Relaxed surfaces of Ca2Si (P-62m)

Miller indices refer to the conventional cell with roughly a = 7.8 Å, c = 4.7 Å. A slab's termination, or an adsorbate's site, needn't be the most stable one. Unless it was free, the lattice is the bulk crystal's, which may come from another functional.

A (10-10) slab (12 Ca and 6 Si atoms), relaxed in r2SCAN:
18
Lattice="4.6372 0 0 0 7.8859 0 0 0 27.547" pbc="T T F"
Ca 2.319 1.409 7.472
Si 0 0.048 8.382
Ca 0 5.066 8.402
Si 2.319 4.079 10.225
Ca 0 2.083 10.383
Ca 2.319 7.303 10.465
Ca 0 5.094 12.013
Si 0 0.117 12.72
Ca 2.319 2.417 13.23
Ca 2.319 6.359 14.317
Si 0 4.06 14.827
Ca 0 1.151 15.534
Ca 2.319 3.36 17.082
Ca 0 6.026 17.164
Si 2.319 0.136 17.322
Ca 0 1.123 19.145
Si 0 3.991 19.165
Ca 2.319 5.352 20.075

A (11-20) slab (18 Ca and 9 Si atoms), relaxed in r2SCAN with the first 12 atoms held:
27
Lattice="4.6372 0 0 0 13.6589 0 0 0 26.4663" pbc="T T F"
Ca 2.319 3.981 11.07
Ca 2.319 9.678 11.07
Ca 0 6.829 11.453
Ca 0 1.756 12.355
Ca 0 11.903 12.355
Si 2.319 0 13.369
Si 0 4.553 13.369
Si 0 9.106 13.369
Ca 2.319 6.829 14.022
Ca 2.319 2.849 15.013
Ca 2.319 10.81 15.013
Ca 0 0 15.396
Ca 0 0 7.564
Ca 0 4.95 8.371
Ca 0 8.709 8.371
Si 2.319 6.829 9.362
Si 0 2.217 9.489
Si 0 11.442 9.489
Ca 2.319 0 10.119
Ca 0 5.173 16.332
Ca 0 8.486 16.332
Si 2.319 6.829 17.181
Si 0 2.288 17.422
Si 0 11.371 17.422
Ca 2.319 0 18.038
Ca 2.319 3.865 18.573
Ca 2.319 9.794 18.573

A (11-21) slab (24 Ca and 12 Si atoms), relaxed in r2SCAN with the first 18 atoms held:
36
Lattice="9.1483 0 0 -1.0483 9.0881 0 0 0 25.5336" pbc="T T F"
Si 3.526 3.956 10.514
Ca 1.477 1.657 10.556
Ca 7.294 8.184 11.012
Ca 6.449 4.597 11.244
Ca 3.827 6.933 11.244
Ca 4.944 1.265 11.767
Ca 0.69 5.056 11.767
Si 8.1 2.245 12.016
Si 1.302 8.304 12.016
Si 5.876 6.593 13.518
Ca 3.827 4.294 13.56
Ca 1.545 1.733 14.016
Ca 7.226 0.482 14.247
Ca -0.349 7.234 14.247
Ca 7.294 3.902 14.771
Ca 3.041 7.693 14.771
Si 4.701 1.853 15.02
Si 1.302 4.883 15.02
Ca 7.247 8.131 7.298
Si 1.017 1.141 7.792
Ca 3.925 1.705 7.97
Ca 1.244 4.095 7.97
Ca 5.032 5.646 8.279
Si 8.043 5.647 8.922
Si 4.688 8.637 8.922
Ca 7.543 2.191 8.989
Ca 1.312 7.745 8.989
Si 0.188 0.211 16.458
Ca 6.291 7.058 16.909
Ca 4.072 4.568 16.992
Ca 3 0.734 17.317
Ca 0.385 3.065 17.317
Ca 6.425 1.408 17.59
Ca 0.662 6.544 17.59
Si 7.074 4.366 17.724
Si 3.527 7.528 17.724

A (10-11) slab (36 Ca and 18 Si atoms), relaxed in r2SCAN with the first 20 atoms held:
54
Lattice="9.1483 0 0 2.3506 14.2318 0 0 0 26.5293" pbc="T T F"
Ca 8.974 6.409 11.346
Ca 5.575 13.525 11.346
Ca 6.361 1.216 11.664
Ca 2.963 8.332 11.664
Ca 0.603 1.411 12.333
Ca 6.352 8.527 12.333
Si 8.1 3.869 12.625
Si 4.701 10.985 12.625
Si 3.526 1.684 13.265
Ca 2.108 4.652 13.265
Si 9.275 8.8 13.265
Ca 7.858 11.768 13.265
Si 4.701 6.615 13.904
Si 10.451 13.731 13.904
Ca 5.575 3.786 14.197
Ca 2.176 10.902 14.197
Ca 7.858 6.3 14.865
Ca 4.459 13.416 14.865
Ca 5.575 0.416 15.183
Ca 2.176 7.532 15.183
Ca 11.003 11.898 7.823
Ca 4.153 0.198 8.147
Ca 9.824 7.266 8.167
Ca 4.329 7.007 8.345
Ca 7.569 0.682 8.409
Si 2.573 9.449 8.872
Si 5.718 2.718 9.01
Si 1.207 0.164 9.306
Si 6.978 7.61 9.497
Ca 5.323 10.487 9.49
Ca 8.409 3.809 9.592
Si 8.298 12.673 9.807
Ca 2.978 2.787 9.991
Si 2.273 5.598 10.079
Ca 8.939 9.817 10.194
Ca 5.429 5.154 11.048
Ca 2.127 12.349 11.161
Ca 5.327 9.464 15.393
Ca 8.687 2.347 15.479
Ca 2.88 2.701 16.32
Si 1.222 5.073 16.387
Ca 8.758 9.769 16.564
Si 6.982 12.113 16.702
Ca 4.694 5.821 16.938
Si 5.862 2.725 17.017
Ca 10.286 13.324 17.01
Si 2.768 9.669 17.261
Si 1.272 0.582 17.506
Si 7.254 7.315 17.687
Ca 4.252 12.14 18.108
Ca 7.995 4.384 18.167
Ca 4.247 0.446 18.357
Ca 10.182 7.246 18.375
Ca 5.51 9.149 18.824

A (11-22) slab (36 Ca and 18 Si atoms), relaxed in r2SCAN with the first 21 atoms held:
54
Lattice="9.1483 0 0 0 13.6589 0 0 0 27.012" pbc="T T F"
Si 3.526 0 11.507
Si 8.1 2.276 11.507
Si 8.1 11.382 11.507
Ca 2.963 6.829 11.839
Ca 2.108 2.849 12.341
Ca 2.108 10.81 12.341
Ca 6.352 6.829 12.535
Ca 5.575 1.756 12.992
Ca 5.575 11.903 12.992
Si 4.701 4.553 13.506
Si 0.127 6.829 13.506
Si 4.701 9.106 13.506
Ca 8.712 0 13.837
Ca 7.858 3.981 14.34
Ca 7.858 9.678 14.34
Ca 2.954 0 14.534
Ca 2.176 5.074 14.991
Ca 2.176 8.585 14.991
Si 5.876 0 15.505
Si 1.302 2.276 15.505
Si 1.302 11.382 15.505
Si 0.899 0 7.845
Ca 0.61 6.829 8.233
Ca 4.177 6.829 8.352
Ca 8.946 2.619 8.524
Ca 8.946 11.04 8.524
Ca 3.173 1.755 8.636
Ca 3.173 11.903 8.636
Si 2.341 4.6 9.442
Si 2.341 9.059 9.442
Si 6.905 6.829 9.564
Ca 6.54 0 9.952
Ca 5.416 4.114 10.453
Ca 5.416 9.545 10.453
Ca 0.738 0 10.677
Ca 8.941 5.051 11.029
Ca 8.941 8.607 11.029
Ca 4.674 2.906 15.919
Ca 5.202 6.829 15.85
Ca 4.674 10.752 15.919
Ca 8.516 6.829 16.502
Ca 7.72 1.815 17.109
Ca 7.72 11.843 17.109
Si 6.839 4.546 17.252
Si 6.839 9.113 17.252
Si 2.341 6.829 17.573
Ca 1.209 0 17.769
Si 2.61 2.409 17.789
Si 2.61 11.25 17.789
Ca 4.58 0 18.234
Ca 0.604 4.359 18.319
Ca 0.604 9.3 18.319
Ca 4.266 4.741 18.722
Ca 4.266 8.918 18.722

A (21-31) slab (30 Ca and 15 Si atoms), relaxed in r2SCAN with the first 17 atoms held:
45
Lattice="9.1483 0 0 1.3023 12.1041 0 0 0 25.9552" pbc="T T F"
Ca 1.545 3.666 11.486
Ca 7.294 5.955 11.679
Si 1.302 6.966 11.677
Ca 7.226 2.512 12.021
Si 8.227 11.551 12.053
Si 4.701 4.032 12.429
Ca 0.699 0.249 12.601
Ca 6.178 9.334 12.665
Ca 4.089 0.824 12.994
Ca 3.895 6.967 13.741
Ca 9.645 9.255 13.934
Si 3.653 10.267 13.932
Si 9.275 2.747 14.308
Ca 9.577 5.812 14.276
Si 7.052 7.332 14.684
Ca 7.226 0.531 14.92
Ca 3.05 3.549 14.856
Ca 3.736 8.033 7.481
Si 3.477 4.982 7.856
Ca 1.582 2.808 7.962
Ca 6.361 5.6 8.03
Si 1.373 9.483 8.227
Ca 0.875 6.279 8.712
Ca 8.747 0.188 9.261
Si 8.153 3.631 9.388
Ca 6.039 11.17 9.547
Ca 4.802 2.848 9.598
Si 5.813 8.188 9.89
Si 2.471 0.852 10.235
Ca 8.685 9.036 10.312
Ca 3.849 6.089 10.488
Ca 3.026 9.545 10.781
Ca 6.467 4.141 15.134
Ca 1.618 0.293 15.989
Ca 6.301 10.297 16
Si 4.492 1.331 16.229
Si 2.469 6.016 16.608
Ca 2.708 9.044 16.662
Si 9.359 10.618 16.873
Ca 9.517 3.839 17.209
Ca 5.38 6.661 17.254
Ca 8.751 7.525 17.316
Ca 6.793 1.135 18.161
Ca 4.156 3.588 18.178
Si 6.903 4.364 18.179
